Relaxed structures from a DFT study of these cases:
- tetrakis(ethylmethylamido)hafnium adsorbed on hydroxylated monoclinic ZrO2(-111), with 4.5 bridging OH per nm²
- the reaction Hf(NEtMe)4 → Hf(NEtMe)3* + NEtMe* (with further changes of bonds; Hf(NEtMe)4 = tetrakis(ethylmethylamido)hafnium) on hydroxylated monoclinic ZrO2(-111), with 4.5 bridging OH per nm²
- the reaction O-H* + Hf(NEtMe)4 → O-Hf(NEtMe)3* + HNEtMe (Hf(NEtMe)4 = tetrakis(ethylmethylamido)hafnium) on hydroxylated monoclinic ZrO2(-111), with 4.5 bridging OH per nm²

They can include metastable forms and reference structures, such as a clean host or a free molecule. Learned potentials proposed many of the starting structures, and made any amorphous part.

A slab (C12H44HfN4O78Zr36), relaxed in r2SCAN+rVV10 with the first 45 atoms held:
175
Lattice="11.9703 0 0 -4.9808 11.1149 0 0 0 32.5" pbc="T T F"
H 0.136 2.003 6.001
H 6.455 5.707 6.001
H 0.808 9.414 6
H 7.439 2.71 6.131
H 1.79 6.416 6.131
H -3.862 10.115 6.135
O -0.314 2.757 6.399
O 6.005 6.461 6.4
O 0.357 10.167 6.4
O 7.946 3.331 6.665
O 2.297 7.037 6.664
O -3.355 10.739 6.665
O 10.665 0.424 7.316
O 5.014 4.129 7.315
O -0.636 7.834 7.316
O 4.15 0.677 7.63
O 8.146 0.699 7.563
Zr 9.684 2.355 7.648
O -1.501 4.382 7.631
O 2.496 4.404 7.561
Zr 4.033 6.059 7.648
O -3.154 8.109 7.562
O 4.819 8.087 7.63
Zr -1.617 9.764 7.648
Zr 3.741 2.632 8.046
Zr -1.91 6.337 8.046
Zr 4.411 10.042 8.046
Zr 6.226 0.108 8.101
Zr 0.575 3.813 8.1
Zr 6.894 7.518 8.101
O 1.75 2.014 8.175
O 8.07 5.719 8.178
O 2.42 9.424 8.178
Zr 0.501 0.4 8.405
Zr 6.821 4.106 8.405
Zr 1.17 7.811 8.405
O 5.89 2.14 8.743
O 0.24 5.845 8.743
O 6.559 9.55 8.743
O -0.659 2.231 9.026
O 5.661 5.936 9.027
O 0.01 9.641 9.027
O 8.57 3.07 9.241
O 2.919 6.775 9.241
O -2.731 10.48 9.24
O 3.792 2.995 9.99
O -1.849 6.718 9.995
O 4.471 10.442 9.969
O 6.667 0.202 10.313
O 1.038 3.89 10.328
O 7.358 7.597 10.308
O 0.249 0.315 10.548
O 6.568 4.028 10.543
O 0.905 7.722 10.548
Zr 5.559 2.035 10.841
Zr 6.232 9.437 10.834
Zr -0.094 5.742 10.863
O -1.402 4.173 11.009
O 4.917 7.873 10.998
O 4.247 0.46 11.075
Zr -0.278 2.334 11.171
Zr 6.041 6.046 11.161
Zr 2.971 7.259 11.245
Zr 0.387 9.749 11.187
Zr 8.623 3.571 11.261
Zr -2.679 10.938 11.287
O 9.745 1.739 11.417
O 4.087 5.428 11.398
O -1.557 9.129 11.421
Zr 8.42 0.177 11.55
Zr 2.776 3.865 11.587
Zr -2.869 7.563 11.588
O 2.454 9.294 11.837
O 1.802 1.838 11.912
O 8.108 5.596 11.897
O 7.3 2.009 12.103
O 1.655 5.698 12.11
O -4.008 9.39 12.093
O 4.561 2.919 12.43
O 5.172 10.295 12.388
O -1.099 6.601 12.48
O -0.216 2.855 13.184
O 6.094 6.521 13.175
O 0.419 10.153 13.243
O 8.998 3.661 13.392
O 3.345 7.354 13.373
O -2.308 10.953 13.537
O 8.091 0.058 13.652
O 2.437 3.755 13.685
O -3.124 7.523 13.707
Zr 1.518 1.753 14.019
Zr 7.825 5.508 14.041
Zr 2.224 9.164 13.968
O 0.21 0.196 14.144
O 0.918 7.576 14.228
Zr 7.797 2.099 14.318
O 6.604 3.887 14.284
Zr 2.113 5.788 14.307
Zr 5.218 10.68 14.317
Zr 4.603 3.275 14.365
Zr -1.058 6.992 14.449
Zr -3.62 9.482 14.353
O 6.423 8.909 14.671
O 9.831 1.528 14.78
Zr -1.343 3.557 14.767
O 4.189 5.215 14.784
Zr 4.984 7.25 14.781
O 5.857 1.498 14.856
O 0.181 5.206 14.858
Zr -0.545 11.026 14.918
O 3.337 1.746 15.022
O -2.312 5.478 15.089
O 3.982 9.178 15.105
O -1.652 8.933 15.395
O 6.769 6.389 15.685
O 1.212 9.923 15.66
O 0.391 2.542 15.763
O 8.687 3.158 16.03
O 3.026 6.856 16.003
H 0.902 3.161 16.295
H 7.352 6.97 16.289
O -3.468 10.441 16.292
H 8.248 3.911 16.443
H 2.6 7.633 16.38
H 1.706 10.326 16.378
H 0.24 7.709 16.482
H -4.166 11.046 16.561
H 5.933 9.141 16.914
H 2.654 1.482 17.164
N 4.203 0.043 17.285
H -0.282 6.224 17.345
H 4.261 2.175 17.401
C 0.117 7.244 17.466
H 6.226 0.614 17.604
H -2.349 6.093 17.561
N 8.183 7.658 17.639
Hf -2.227 9.28 17.636
C 3.604 1.329 17.667
H 7.956 5.553 17.798
H 1.141 7.117 17.846
C 6.106 9.068 17.988
H 0.843 10.026 17.972
C 8.683 6.342 18.051
H 6.258 6.941 18.084
C 0.489 11.053 18.051
C 6.888 7.813 18.326
N -0.67 8.095 18.331
H 6.631 9.966 18.308
H 5.135 9.047 18.489
H 1.266 0.898 18.733
H 3.435 1.382 18.741
H 8.837 6.278 19.139
N -3.004 10.15 19.344
H 7.03 7.759 19.415
C 5.408 0.275 19.542
C 1.268 0.272 19.628
H 5.337 1.347 19.728
C -0.162 8.031 19.696
H 0.907 8.306 19.693
H 0.211 0.041 19.847
H 0.202 5.887 19.802
H -0.423 10.902 20.02
H 1.343 11.035 20.021
H -2.838 8.222 20.192
H -0.661 8.784 20.305
C -0.305 6.669 20.37
H -1.354 6.385 20.466
C -3.113 9.241 20.476
H 2.856 1.323 20.699
C 1.798 1.082 20.812
H 1.241 2.017 20.901
H 7.827 9.208 20.859
H -2.465 9.527 21.317
H 0.136 6.692 21.369
H 1.677 0.538 21.75

A slab (C12H44HfN4O78Zr36), relaxed in r2SCAN+rVV10 with the first 45 atoms held:
175
Lattice="11.9703 0 0 -4.9808 11.1149 0 0 0 32.5" pbc="T T F"
H 0.136 2.003 6.001
H 6.455 5.707 6.001
H 0.808 9.414 6
H 7.439 2.71 6.131
H 1.79 6.416 6.131
H -3.862 10.115 6.135
O -0.314 2.757 6.399
O 6.005 6.461 6.4
O 0.357 10.167 6.4
O 7.946 3.331 6.665
O 2.297 7.037 6.664
O -3.355 10.739 6.665
O 10.665 0.424 7.316
O 5.014 4.129 7.315
O -0.636 7.834 7.316
O 4.15 0.677 7.63
O 8.146 0.699 7.563
Zr 9.684 2.355 7.648
O -1.501 4.382 7.631
O 2.496 4.404 7.561
Zr 4.033 6.059 7.648
O -3.154 8.109 7.562
O 4.819 8.087 7.63
Zr -1.617 9.764 7.648
Zr 3.741 2.632 8.046
Zr -1.91 6.337 8.046
Zr 4.411 10.042 8.046
Zr 6.226 0.108 8.101
Zr 0.575 3.813 8.1
Zr 6.894 7.518 8.101
O 1.75 2.014 8.175
O 8.07 5.719 8.178
O 2.42 9.424 8.178
Zr 0.501 0.4 8.405
Zr 6.821 4.106 8.405
Zr 1.17 7.811 8.405
O 5.89 2.14 8.743
O 0.24 5.845 8.743
O 6.559 9.55 8.743
O -0.659 2.231 9.026
O 5.661 5.936 9.027
O 0.01 9.641 9.027
O 8.57 3.07 9.241
O 2.919 6.775 9.241
O -2.731 10.48 9.24
O 3.801 3.019 10.002
O -1.848 6.724 9.972
O 4.46 10.412 9.987
O 6.683 0.193 10.337
O 1.046 3.89 10.318
O 7.339 7.608 10.306
O 0.248 0.324 10.544
O 6.558 4.019 10.549
O 0.918 7.722 10.546
Zr -0.078 5.725 10.832
Zr 6.226 9.443 10.838
Zr 5.538 2.053 10.898
O 4.243 0.466 11.01
O -1.399 4.169 11.009
O 4.914 7.873 11.055
Zr -0.274 2.345 11.163
Zr 8.622 3.555 11.243
Zr 6.042 6.044 11.181
Zr 0.391 9.747 11.162
Zr 2.974 7.242 11.275
Zr -2.679 10.971 11.255
O 9.739 1.726 11.4
O 4.095 5.433 11.433
O -1.558 9.143 11.406
Zr -2.878 7.579 11.547
Zr 8.422 0.165 11.582
Zr 2.818 3.843 11.619
O 8.108 5.586 11.839
O 1.793 1.884 11.899
O 2.458 9.253 11.905
O 7.308 2.006 12.123
O 1.655 5.684 12.097
O -4.007 9.405 12.09
O -1.123 6.603 12.393
O 5.214 10.315 12.426
O 4.554 2.894 12.52
O -0.222 2.804 13.186
O 6.083 6.476 13.216
O 0.443 10.255 13.183
O 8.987 3.667 13.379
O -2.323 11.042 13.377
O 3.33 7.299 13.524
O -3.208 7.459 13.648
O 8.072 0.053 13.676
O 2.517 3.796 13.758
Zr 1.511 1.767 14.017
Zr 7.851 5.469 13.97
Zr 2.178 9.183 14.021
O 0.27 0.176 14.261
Zr 7.75 2.089 14.304
O 6.564 3.88 14.294
Zr 2.053 5.772 14.299
Zr -1.093 6.965 14.325
O 0.902 7.598 14.254
Zr -3.518 9.489 14.298
Zr 5.261 10.693 14.356
Zr 4.579 3.291 14.608
O 0.103 5.179 14.66
O 9.823 1.513 14.756
Zr -1.356 3.556 14.768
O -1.467 8.927 14.77
O 6.516 8.918 14.846
Zr -0.684 10.943 14.765
O 5.841 1.495 14.893
Zr 5.084 7.346 14.89
O 3.308 1.704 15.054
O -2.347 5.487 15.124
O 3.99 9.186 15.054
O 4.095 5.318 15.255
O 0.398 2.596 15.742
O 6.835 6.269 15.654
O 1.048 9.971 15.761
O 8.746 3.158 16.015
O -2.68 10.499 16.021
O 2.178 6.351 16.343
H 7.363 6.74 16.301
H 1.552 10.611 16.276
H 1.828 0.118 16.428
H 0.886 3.109 16.399
H 8.358 3.957 16.388
H 1.418 6.789 16.733
H 0.298 5.115 16.844
H 6.611 2.962 16.892
H 6.217 4.678 16.91
H 2.781 8.345 16.968
H 4.861 1.308 17.165
N 4.548 3.375 17.159
N 4.717 7.44 17.235
H 2.276 1.871 17.318
C 5.967 3.711 17.36
H 7.876 7.684 17.531
Hf 3.601 5.32 17.574
C 3.638 8.386 17.624
H 4.002 9.421 17.6
C 4.372 2.061 17.805
C 0.346 5.047 17.93
H 5.952 8.963 17.995
C 2.959 1.63 18.129
H -0.331 4.225 18.211
H 7.181 6.173 18.192
H -1.255 6.496 18.16
H 0.354 7.227 18.242
C 5.787 7.89 18.18
H 2.939 0.55 18.29
C 7.174 7.259 18.261
H 6.237 3.711 18.422
N 1.707 4.716 18.365
C -0.232 6.341 18.517
H 4.953 2.048 18.739
H 3.307 8.197 18.654
H 2.598 2.109 19.03
H 7.598 7.519 19.233
H 5.358 7.827 19.186
H 0.972 3.191 19.638
H 6.236 5.059 19.639
N 4.202 5.593 19.559
H -0.264 6.314 19.608
C 1.574 4.109 19.688
H 2.395 6.63 19.937
H 2.545 3.867 20.111
C 5.403 5.257 20.311
H 1.064 4.775 20.397
C 3.34 6.39 20.425
H 5.012 3.154 20.655
H 3.823 7.339 20.707
H 5.715 6.125 20.914
C 5.232 4.052 21.236
H 3.097 5.87 21.361
H 6.143 3.873 21.812
H 4.414 4.2 21.944

A slab (C12H44HfN4O78Zr36), relaxed in r2SCAN+rVV10 with the first 45 atoms held:
175
Lattice="11.9703 0 0 -4.9808 11.1149 0 0 0 32.5" pbc="T T F"
H 0.136 2.003 6.001
H 6.455 5.707 6.001
H 0.808 9.414 6
H 7.439 2.71 6.131
H 1.79 6.416 6.131
H -3.862 10.115 6.135
O -0.314 2.757 6.399
O 6.005 6.461 6.4
O 0.357 10.167 6.4
O 7.946 3.331 6.665
O 2.297 7.037 6.664
O -3.355 10.739 6.665
O 10.665 0.424 7.316
O 5.014 4.129 7.315
O -0.636 7.834 7.316
O 4.15 0.677 7.63
O 8.146 0.699 7.563
Zr 9.684 2.355 7.648
O -1.501 4.382 7.631
O 2.496 4.404 7.561
Zr 4.033 6.059 7.648
O -3.154 8.109 7.562
O 4.819 8.087 7.63
Zr -1.617 9.764 7.648
Zr 3.741 2.632 8.046
Zr -1.91 6.337 8.046
Zr 4.411 10.042 8.046
Zr 6.226 0.108 8.101
Zr 0.575 3.813 8.1
Zr 6.894 7.518 8.101
O 1.75 2.014 8.175
O 8.07 5.719 8.178
O 2.42 9.424 8.178
Zr 0.501 0.4 8.405
Zr 6.821 4.106 8.405
Zr 1.17 7.811 8.405
O 5.89 2.14 8.743
O 0.24 5.845 8.743
O 6.559 9.55 8.743
O -0.659 2.231 9.026
O 5.661 5.936 9.027
O 0.01 9.641 9.027
O 8.57 3.07 9.241
O 2.919 6.775 9.241
O -2.731 10.48 9.24
O 3.799 3.014 9.986
O -1.861 6.696 9.988
O 4.463 10.431 9.991
O 6.685 0.188 10.31
O 1.031 3.902 10.313
O 7.35 7.593 10.324
O 0.24 0.314 10.542
O 6.568 4.021 10.542
O 0.913 7.723 10.544
Zr 5.572 2.028 10.845
Zr -0.09 5.728 10.84
Zr 6.215 9.449 10.856
O 4.25 0.467 11.026
O 4.916 7.877 11.027
O -1.403 4.163 11.074
Zr -0.264 2.331 11.16
Zr 6.04 6.033 11.167
Zr 0.388 9.748 11.158
Zr 8.613 3.525 11.294
Zr 2.969 7.261 11.254
Zr -2.682 10.968 11.252
O 9.752 1.727 11.437
O 4.087 5.44 11.405
O -1.568 9.132 11.402
Zr 8.418 0.178 11.597
Zr 2.78 3.863 11.583
Zr -2.883 7.57 11.576
O 1.805 1.871 11.859
O 8.104 5.536 11.923
O 2.453 9.288 11.888
O 7.294 1.994 12.098
O 1.652 5.701 12.116
O -4.005 9.408 12.104
O 4.58 2.934 12.437
O -1.1 6.617 12.418
O 5.205 10.32 12.454
O -0.185 2.78 13.177
O 6.087 6.497 13.187
O 0.442 10.204 13.173
O 3.319 7.367 13.398
O -2.325 11.056 13.389
O 8.937 3.598 13.556
O 8.11 0.072 13.705
O 2.451 3.742 13.678
O -3.233 7.457 13.66
Zr 1.535 1.766 14.034
Zr 2.181 9.192 14.013
Zr 7.822 5.482 14.053
O 0.252 0.159 14.26
Zr 2.151 5.78 14.33
Zr -1.066 6.972 14.346
Zr -3.563 9.477 14.312
Zr 4.597 3.237 14.382
O 0.953 7.572 14.363
Zr 5.252 10.709 14.407
Zr 7.75 2.024 14.543
O 6.627 3.845 14.56
O 5.777 1.402 14.724
Zr -0.699 10.955 14.749
Zr -1.217 3.609 14.756
O 0.187 5.192 14.761
O 4.193 5.207 14.779
Zr 4.971 7.286 14.767
O -1.491 8.9 14.794
O 6.466 8.89 14.774
O 9.771 1.557 15.039
O 3.329 1.764 15.122
O -2.345 5.518 15.091
O 3.971 9.199 15.115
O 0.456 2.532 15.703
O 6.646 6.333 15.766
O 0.92 9.867 15.753
O 3.092 6.846 16.046
H 0.513 9.042 16.039
O -2.639 10.553 16.012
H 7.723 0.193 16.101
H 6.331 5.551 16.233
H 1.937 0.22 16.404
H 2.684 7.621 16.447
H 0.094 2.011 16.455
H 5.848 3.157 16.776
O 10.137 3.695 16.797
H 6.834 10.569 16.803
H 9.869 4.616 16.897
H 5.088 10.889 16.918
C 7.454 0.714 17.029
N 7.723 2.158 16.971
H 6.403 0.487 17.187
H 7.698 4.826 17.449
C 6.612 2.941 17.541
C 6.025 10.851 17.496
H 8.033 0.195 17.81
N 11.249 1.072 18.024
H 5.676 8.785 17.995
C 7.088 4.25 18.148
H 1.376 0.779 18.211
Hf 9.618 2.325 18.315
H 6.087 2.37 18.313
H -0.085 4.319 18.251
H 6.241 4.871 18.451
C 5.858 9.729 18.516
C 0.517 1.157 18.786
H 0.726 2.195 19.047
H 7.689 4.078 19.047
H -0.858 5.694 19.058
H 6.757 9.601 19.121
C -0.533 4.647 19.19
H 5.015 9.934 19.178
H 6.626 0.846 19.387
N -1.639 3.785 19.58
H 0.491 0.579 19.719
N 8.597 1.355 19.87
H 0.264 4.655 19.943
C 7.254 0.974 20.269
H 10.552 1.289 20.683
H 6.426 2.927 20.74
H 9.338 5.276 20.681
C 9.723 4.25 20.819
H 2.306 11.099 20.752
C 9.528 1.006 20.938
H 8.859 3.618 21.029
H 4.54 11.039 21.137
C 6.564 1.955 21.218
H 5.58 1.578 21.511
H 9.294 1.512 21.886
C -1.321 4.246 22.035
H -0.538 5.001 21.961
H 7.143 2.108 22.13
H -0.845 3.271 22.154
H -1.895 4.46 22.94

A slab (C12H44HfN4O78Zr36), relaxed in r2SCAN+rVV10 with the first 45 atoms held:
175
Lattice="11.9703 0 0 -4.9808 11.1149 0 0 0 32.5" pbc="T T F"
H 0.136 2.003 6.001
H 6.455 5.707 6.001
H 0.808 9.414 6
H 7.439 2.71 6.131
H 1.79 6.416 6.131
H -3.862 10.115 6.135
O -0.314 2.757 6.399
O 6.005 6.461 6.4
O 0.357 10.167 6.4
O 7.946 3.331 6.665
O 2.297 7.037 6.664
O -3.355 10.739 6.665
O 10.665 0.424 7.316
O 5.014 4.129 7.315
O -0.636 7.834 7.316
O 4.15 0.677 7.63
O 8.146 0.699 7.563
Zr 9.684 2.355 7.648
O -1.501 4.382 7.631
O 2.496 4.404 7.561
Zr 4.033 6.059 7.648
O -3.154 8.109 7.562
O 4.819 8.087 7.63
Zr -1.617 9.764 7.648
Zr 3.741 2.632 8.046
Zr -1.91 6.337 8.046
Zr 4.411 10.042 8.046
Zr 6.226 0.108 8.101
Zr 0.575 3.813 8.1
Zr 6.894 7.518 8.101
O 1.75 2.014 8.175
O 8.07 5.719 8.178
O 2.42 9.424 8.178
Zr 0.501 0.4 8.405
Zr 6.821 4.106 8.405
Zr 1.17 7.811 8.405
O 5.89 2.14 8.743
O 0.24 5.845 8.743
O 6.559 9.55 8.743
O -0.659 2.231 9.026
O 5.661 5.936 9.027
O 0.01 9.641 9.027
O 8.57 3.07 9.241
O 2.919 6.775 9.241
O -2.731 10.48 9.24
O 3.802 3.011 9.991
O -1.858 6.715 9.989
O 4.477 10.42 9.984
O 6.683 0.2 10.312
O 1.034 3.908 10.315
O 7.351 7.598 10.321
O 0.234 0.31 10.547
O 6.573 4.023 10.546
O 0.904 7.72 10.543
Zr 5.545 2.035 10.834
Zr -0.09 5.74 10.847
Zr 6.235 9.436 10.855
O 4.246 0.469 11.021
O -1.406 4.172 11.006
O 4.916 7.873 11.022
Zr -0.263 2.333 11.165
Zr 6.035 6.039 11.176
Zr 0.379 9.747 11.166
Zr 8.642 3.574 11.271
Zr 2.967 7.256 11.257
Zr -2.69 10.979 11.275
O 4.087 5.431 11.409
O -1.562 9.136 11.421
Zr 8.436 0.138 11.549
O 9.739 1.729 11.452
Zr 2.77 3.857 11.595
Zr -2.879 7.569 11.588
O 1.796 1.88 11.854
O 8.095 5.573 11.91
O 2.437 9.28 11.87
O 7.298 1.997 12.1
O 1.65 5.7 12.114
O -4.005 9.401 12.104
O -1.122 6.592 12.444
O 4.591 2.924 12.456
O 5.195 10.285 12.454
O -0.211 2.85 13.151
O 6.076 6.501 13.208
O 0.436 10.236 13.191
O 3.333 7.366 13.394
O -2.322 11.057 13.404
O 8.96 3.665 13.474
O 8.102 0.038 13.642
O 2.462 3.76 13.683
O -3.222 7.474 13.692
Zr 2.175 9.184 14.016
Zr 1.49 1.815 14.083
Zr 7.84 5.484 14.064
O 0.2 0.167 14.176
Zr 7.721 2.044 14.175
Zr 2.125 5.797 14.322
O 0.924 7.6 14.259
Zr -3.579 9.51 14.318
Zr 4.602 3.258 14.408
Zr -1.081 6.985 14.384
Zr 5.222 10.724 14.4
O 6.635 3.855 14.505
O 5.839 1.452 14.81
O 0.187 5.243 14.816
O 4.181 5.225 14.817
Zr 4.959 7.265 14.789
O -1.487 8.936 14.837
Zr -0.699 10.947 14.773
Zr -1.162 3.564 14.855
O 6.462 8.931 14.857
O 9.599 1.612 15.014
O 3.357 1.763 15.127
O 3.972 9.197 15.109
O -2.365 5.501 15.155
O 0.425 2.506 15.615
O 6.685 6.343 15.773
O 1.058 9.977 15.763
O 2.997 6.871 16.033
O -2.751 10.573 16.027
H 7.194 6.987 16.277
H 1.574 10.626 16.257
H 1.768 0.215 16.405
H 2.544 7.634 16.412
H 11.194 0.704 16.946
H 8.747 0.09 17.001
O -1.545 3.803 16.997
H 9.832 4.566 16.962
H 0.563 2.702 17.191
H 5.974 10.068 17.173
H 7.229 1.783 17.594
H 2.297 4.242 17.602
H 0.661 4.909 17.581
C 5.817 11.051 17.628
H 8.251 5.947 17.725
H 2.556 1.922 17.803
C 9.332 0.187 17.935
C 1.341 4.266 18.138
H -3.044 7.56 18.061
N 0.755 2.91 18.211
H -1.279 5.923 18.433
H 1.303 0.917 18.527
N 9.114 1.49 18.507
C 8.652 6.597 18.506
H 6.416 11.06 18.544
C 7.703 1.793 18.594
C 1.778 1.899 18.58
H 3.971 10.505 18.599
H 7.536 2.785 19.018
Hf 10.534 2.887 18.969
H 1.511 4.687 19.128
H 7.16 1.063 19.215
C -2.101 5.941 19.156
H 7.856 6.777 19.23
N 9.63 4.589 19.633
C 2.403 2.079 19.947
H 2.924 3.033 20.035
H -1.756 6.573 19.992
H 3.138 1.289 20.11
H 10.184 0.278 20.492
H 7.716 4.838 20.532
H 1.648 2.014 20.728
C 8.747 4.555 20.784
N -0.949 2.179 20.878
H 0.979 4.228 21.082
H 8.719 3.548 21.208
C 10.707 0.816 21.281
H -0.617 4.922 21.382
H 11.615 0.248 21.546
H 9.089 5.241 21.576
C 0.145 4.256 21.785
C -0.401 2.863 22.039
H 10.059 0.802 22.172
H 0.404 2.25 22.483
H 0.517 4.684 22.718
H -1.174 2.92 22.825

A slab (C12H44HfN4O78Zr36), relaxed in r2SCAN+rVV10 with the first 45 atoms held:
175
Lattice="11.9703 0 0 -4.9808 11.1149 0 0 0 32.5" pbc="T T F"
H 0.136 2.003 6.001
H 6.455 5.707 6.001
H 0.808 9.414 6
H 7.439 2.71 6.131
H 1.79 6.416 6.131
H -3.862 10.115 6.135
O -0.314 2.757 6.399
O 6.005 6.461 6.4
O 0.357 10.167 6.4
O 7.946 3.331 6.665
O 2.297 7.037 6.664
O -3.355 10.739 6.665
O 10.665 0.424 7.316
O 5.014 4.129 7.315
O -0.636 7.834 7.316
O 4.15 0.677 7.63
O 8.146 0.699 7.563
Zr 9.684 2.355 7.648
O -1.501 4.382 7.631
O 2.496 4.404 7.561
Zr 4.033 6.059 7.648
O -3.154 8.109 7.562
O 4.819 8.087 7.63
Zr -1.617 9.764 7.648
Zr 3.741 2.632 8.046
Zr -1.91 6.337 8.046
Zr 4.411 10.042 8.046
Zr 6.226 0.108 8.101
Zr 0.575 3.813 8.1
Zr 6.894 7.518 8.101
O 1.75 2.014 8.175
O 8.07 5.719 8.178
O 2.42 9.424 8.178
Zr 0.501 0.4 8.405
Zr 6.821 4.106 8.405
Zr 1.17 7.811 8.405
O 5.89 2.14 8.743
O 0.24 5.845 8.743
O 6.559 9.55 8.743
O -0.659 2.231 9.026
O 5.661 5.936 9.027
O 0.01 9.641 9.027
O 8.57 3.07 9.241
O 2.919 6.775 9.241
O -2.731 10.48 9.24
O 3.795 3.009 9.987
O -1.849 6.721 9.991
O 4.47 10.433 9.98
O 6.679 0.2 10.317
O 1.035 3.9 10.321
O 7.356 7.6 10.311
O 0.244 0.314 10.549
O 6.565 4.023 10.544
O 0.907 7.725 10.548
Zr 5.562 2.033 10.842
Zr 6.229 9.439 10.839
Zr -0.091 5.741 10.856
O 4.245 0.464 11.034
O -1.405 4.173 11.006
O 4.915 7.872 11.002
Zr -0.281 2.34 11.165
Zr 6.038 6.046 11.164
Zr 0.387 9.756 11.187
Zr 8.621 3.559 11.259
Zr 2.968 7.26 11.252
Zr -2.678 10.956 11.276
O 9.746 1.73 11.418
O 4.09 5.432 11.408
O -1.557 9.133 11.431
Zr 8.425 0.165 11.572
Zr 2.775 3.869 11.584
Zr -2.87 7.563 11.579
O 1.788 1.865 11.882
O 8.104 5.585 11.884
O 2.455 9.288 11.855
O 7.303 1.998 12.109
O 1.651 5.7 12.113
O -4.004 9.391 12.097
O 4.55 2.903 12.43
O 5.192 10.282 12.425
O -1.103 6.599 12.465
O -0.222 2.857 13.185
O 6.097 6.536 13.186
O 0.446 10.227 13.219
O 9 3.659 13.391
O 3.343 7.355 13.385
O -2.319 11.03 13.453
O 8.104 0.052 13.675
O 2.439 3.756 13.685
O -3.174 7.479 13.694
Zr 1.528 1.766 13.997
Zr 7.845 5.484 14.016
Zr 2.217 9.179 13.987
O 0.233 0.185 14.176
O 6.596 3.885 14.246
Zr 7.778 2.086 14.326
Zr 2.102 5.787 14.327
O 0.923 7.587 14.251
Zr -3.562 9.481 14.301
Zr 4.606 3.264 14.367
Zr -1.061 7.007 14.417
Zr 5.253 10.673 14.362
O 9.837 1.522 14.796
Zr -1.344 3.549 14.774
O 4.185 5.214 14.796
Zr 4.968 7.245 14.778
O 6.485 8.891 14.81
O 5.861 1.506 14.887
O 0.181 5.208 14.887
Zr -0.611 10.972 14.896
O 3.334 1.738 15.028
O -1.521 8.993 14.986
O -2.327 5.472 15.093
O 3.995 9.166 15.111
O 6.723 6.277 15.74
O 1.181 9.946 15.68
O 0.397 2.53 15.758
O 8.657 3.151 16.032
O 2.995 6.846 16.024
O -3.182 10.538 16.178
H 1.123 0.102 16.305
H 0.897 3.143 16.308
H 7.249 6.898 16.257
H 1.679 10.48 16.305
H 8.196 3.899 16.428
H 2.554 7.613 16.406
H -1.284 6.535 16.978
H 6.56 9.839 17.083
H 2.654 1.576 17.24
H -0.591 8.162 17.219
H 4.277 2.257 17.308
H 11.148 0.438 17.352
N 4.201 0.12 17.456
H 6.245 0.67 17.559
C 3.63 1.46 17.706
H 8.51 6.035 17.745
C -1.224 7.39 17.674
H 1.205 9.188 17.842
C 6.429 10.602 17.854
H 6.66 7.765 18.017
N -2.546 7.904 17.987
C 5.502 0.13 18.175
Hf -2.501 9.942 18.202
H 5.549 10.307 18.445
C 8.571 6.843 18.492
H -0.694 7.008 18.562
C 1.082 9.909 18.647
N -4.364 10.698 18.708
H 3.533 1.663 18.78
C 7.178 7.313 18.866
H -0.726 2.023 18.98
H 5.401 0.758 19.068
H 2.063 10.077 19.1
H 6.576 6.472 19.214
H 1.001 2.279 19.253
H 9.039 6.377 19.378
H 0.43 9.471 19.403
H 7.216 8.071 19.65
C 0.096 1.833 19.674
C 0.3 0.337 19.914
N -1.806 9.972 20.164
H -1.729 7.887 20.293
H 6.376 11.039 20.374
H 3.413 0.936 20.464
H 1.103 0.191 20.636
H -0.134 2.348 20.61
C -1.686 8.751 20.957
C -1.382 11.102 20.967
H -0.306 11.052 21.202
H -0.693 8.722 21.44
H -3.754 8.602 21.581
H 3.07 0.04 21.928
C -2.76 8.584 22.032
H -2.634 7.631 22.55
H -2.719 9.373 22.783
